Relaxed structures: I-42d CuAlS2(110) on F-43m GaSb(110)

2 cells of CuAlS2(110) on 3 of GaSb(110), with [1-10] along [1-1-2]; the film is strained by +1.3% and +0.3% in the plane and −0.7% along its normal. The learned potential PET-MAD placed the film on the substrate, for up to three pairs of terminations. DFT then relaxed up to 6 Å on each side of the interface, with the rest of the substrate held and the rest of the film rigid, and the same atoms of each slab alone.

The interface (20 Al, 20 Cu, 33 Ga, 40 S and 33 Sb atoms), relaxed in r2SCAN+rVV10:
146
Lattice="4.3202 6.1097 0 -8.6404 6.1097 0 0 0 56" pbc="T T F"
Sb -2.166 1.736 7.489
Sb -6.486 7.846 7.489
Sb -2.166 7.846 7.489
Ga -0.007 0.458 8.268
Ga -4.328 6.568 8.268
Ga -0.007 6.568 8.268
Ga -2.155 3.026 9.826
Ga -6.476 9.136 9.826
Ga -2.156 9.136 9.826
Sb -4.317 4.568 9.954
Sb 0.003 4.568 9.954
Sb -4.317 10.677 9.954
Ga 0.003 0.015 12.097
Sb -2.157 1.552 12.061
Ga -4.317 6.124 12.097
Ga 0.003 6.124 12.097
Sb -6.477 7.662 12.061
Sb -2.157 7.662 12.061
Ga -2.16 3.055 14.243
Ga 2.16 3.055 14.243
Sb -4.32 4.582 14.243
Sb 0 4.582 14.243
Ga -2.16 9.165 14.243
Sb -4.32 10.692 14.243
Ga 0 0 16.403
Sb -2.16 1.527 16.403
Ga -4.32 6.11 16.403
Ga 0 6.11 16.403
Sb -6.48 7.637 16.403
Sb -2.16 7.637 16.403
Ga -2.16 3.055 18.563
Ga 2.16 3.055 18.563
Sb -4.32 4.582 18.563
Sb 0 4.582 18.563
Ga -2.16 9.165 18.563
Sb -4.32 10.692 18.563
Ga 0 0 20.723
Sb -2.16 1.527 20.723
Ga -4.32 6.11 20.723
Ga 0 6.11 20.723
Sb -6.48 7.637 20.723
Sb -2.16 7.637 20.723
Ga -2.16 3.055 22.883
Ga 2.16 3.055 22.883
Sb -4.32 4.582 22.883
Sb 0 4.582 22.883
Ga -2.16 9.165 22.883
Sb -4.32 10.692 22.883
Ga 0.016 6.144 25.013
Sb -6.491 7.598 24.993
Sb -2.158 7.623 25.017
Sb -2.141 1.552 25.104
Ga -4.33 6.1 25.053
Ga -4.316 12.166 25.085
Sb 0.028 4.534 27.084
Ga -6.477 9.127 27.107
Ga -2.243 3.233 27.214
Ga -2.158 9.104 27.181
Sb -4.321 10.632 27.242
Sb -4.428 4.678 27.298
Sb 2.436 7.351 28.87
Ga 0.197 6.029 29.228
Sb -1.957 7.488 29.307
Sb -6.776 7.711 29.273
Ga -4.502 6.381 29.405
Ga -4.183 11.725 29.719
S -5.788 5.066 31.3
Al 0.836 2.905 31.39
S 0.756 5.165 31.369
S -1.408 2.229 31.452
Cu 2.925 5.932 31.534
Al -1.688 8.952 31.525
S -3.875 8.457 31.743
Cu -4.005 6.201 31.94
Cu -0.328 5.932 33.245
Cu -6.714 5.994 33.199
Al -2.604 2.953 33.264
S -0.39 8.237 33.261
S -2.538 5.226 33.368
S -6.941 8.3 33.382
S -4.667 11.389 33.465
Al -4.849 9.141 33.579
S -1.553 2.212 35.148
Cu 0.612 2.971 35.247
S -5.774 5.256 35.216
S 0.695 5.272 35.221
Al -3.64 6.007 35.211
Al 2.825 6.065 35.228
Cu -1.448 9.055 35.158
S -3.621 8.27 35.265
S -2.546 5.268 37.04
S -4.706 11.378 37.04
Cu -2.57 2.962 37.064
Al -6.89 6.019 37.064
Al -0.409 6.019 37.064
S -6.897 8.282 37.09
S -0.417 8.282 37.09
Cu -4.73 9.072 37.064
S -1.466 2.215 38.943
Al 0.67 2.964 38.918
S -5.816 5.228 38.893
S 0.665 5.228 38.893
Cu -3.648 6.018 38.915
Cu 2.832 6.018 38.915
S -3.626 8.325 38.943
Al -1.49 9.074 38.918
S -6.866 8.323 40.745
S -0.386 8.323 40.745
Al -2.57 2.964 40.769
S -2.577 5.227 40.795
Cu -6.89 6.017 40.769
Cu -0.41 6.017 40.769
Al -4.73 9.074 40.769
S -4.737 11.337 40.795
S -1.496 2.173 42.598
Cu 0.672 2.963 42.62
S -5.787 5.27 42.648
S 0.694 5.27 42.648
Al -3.65 6.019 42.623
Al 2.831 6.019 42.623
S -3.656 8.283 42.598
Cu -1.488 9.073 42.62
S -2.522 5.255 44.448
S -4.682 11.365 44.448
Cu -2.578 2.95 44.534
Al -6.861 6.023 44.485
Al -0.381 6.023 44.485
S -6.905 8.288 44.478
S -0.424 8.288 44.478
Cu -4.738 9.06 44.534
Al 0.631 2.938 46.332
S -5.742 5.209 46.271
S 0.739 5.209 46.271
Al -1.529 9.048 46.332
S -1.463 2.092 46.358
S -3.623 8.202 46.358
Cu -3.456 5.765 46.503
Cu 3.024 5.765 46.503
Al -2.866 3.335 47.576
Cu -7.236 6.174 47.617
Cu -0.756 6.174 47.617
Al -5.027 9.444 47.576
S -6.887 8.361 48.136
S -0.407 8.361 48.136
S -2.542 5.243 48.509
S -4.702 11.352 48.509

The strained slab of I-42d CuAlS2(110) alone (20 Al, 20 Cu and 40 S atoms), relaxed in r2SCAN+rVV10:
80
Lattice="4.3202 6.1097 0 -8.6404 6.1097 0 0 0 30.72" pbc="T T F"
S -5.792 5.244 6.687
S 0.689 5.243 6.687
S -1.484 2.235 7.038
S -3.644 8.345 7.038
Cu -3.981 6.151 7.55
Cu 2.5 6.151 7.55
Al 0.386 3.313 7.596
Al -1.774 9.423 7.596
Cu -6.71 5.78 8.689
Cu -0.229 5.78 8.689
S -6.856 8.19 8.837
S -0.375 8.19 8.837
Al -2.595 2.919 8.856
S -2.505 5.192 8.928
Al -4.755 9.029 8.856
S -4.665 11.302 8.928
S -1.505 2.158 10.715
Cu 0.672 2.922 10.674
Al -3.624 6.002 10.721
Al 2.857 6.002 10.721
S -3.665 8.268 10.715
Cu -1.488 9.031 10.674
S -5.765 5.239 10.75
S 0.716 5.239 10.75
Cu -2.57 2.94 12.579
S -2.545 5.246 12.555
Al -6.889 5.997 12.579
Al -0.409 5.997 12.579
S -6.897 8.26 12.605
S -0.416 8.26 12.605
Cu -4.73 9.05 12.579
S -4.705 11.356 12.555
Al 0.671 2.942 14.433
S -5.815 5.206 14.408
S 0.665 5.206 14.408
Cu -3.647 5.996 14.43
Cu 2.833 5.996 14.43
Al -1.489 9.052 14.433
S -1.466 2.193 14.458
S -3.626 8.303 14.458
Al -2.569 2.942 16.284
S -2.577 5.205 16.31
Cu -6.89 5.995 16.284
Cu -0.409 5.995 16.284
S -6.865 8.301 16.26
S -0.385 8.301 16.26
Al -4.729 9.052 16.284
S -4.737 11.315 16.31
S -1.495 2.151 18.113
Cu 0.673 2.941 18.135
Al -3.649 5.997 18.138
Al 2.831 5.997 18.138
S -3.655 8.261 18.113
Cu -1.487 9.051 18.135
S -5.786 5.248 18.163
S 0.695 5.248 18.163
Cu -2.577 2.928 20.049
S -2.521 5.233 19.963
Al -6.86 6.001 20
Al -0.38 6.001 20
S -6.904 8.266 19.993
S -0.424 8.266 19.993
Cu -4.737 9.037 20.049
S -4.681 11.343 19.963
Al 0.632 2.916 21.847
S -5.741 5.187 21.786
S 0.74 5.187 21.786
Al -1.528 9.025 21.847
S -1.462 2.07 21.872
S -3.623 8.18 21.872
Cu -3.456 5.743 22.018
Cu 3.025 5.743 22.018
Al -2.866 3.313 23.091
Cu -7.236 6.152 23.132
Cu -0.755 6.152 23.132
Al -5.026 9.422 23.091
S -6.886 8.339 23.651
S -0.406 8.339 23.651
S -2.542 5.221 24.024
S -4.702 11.33 24.024
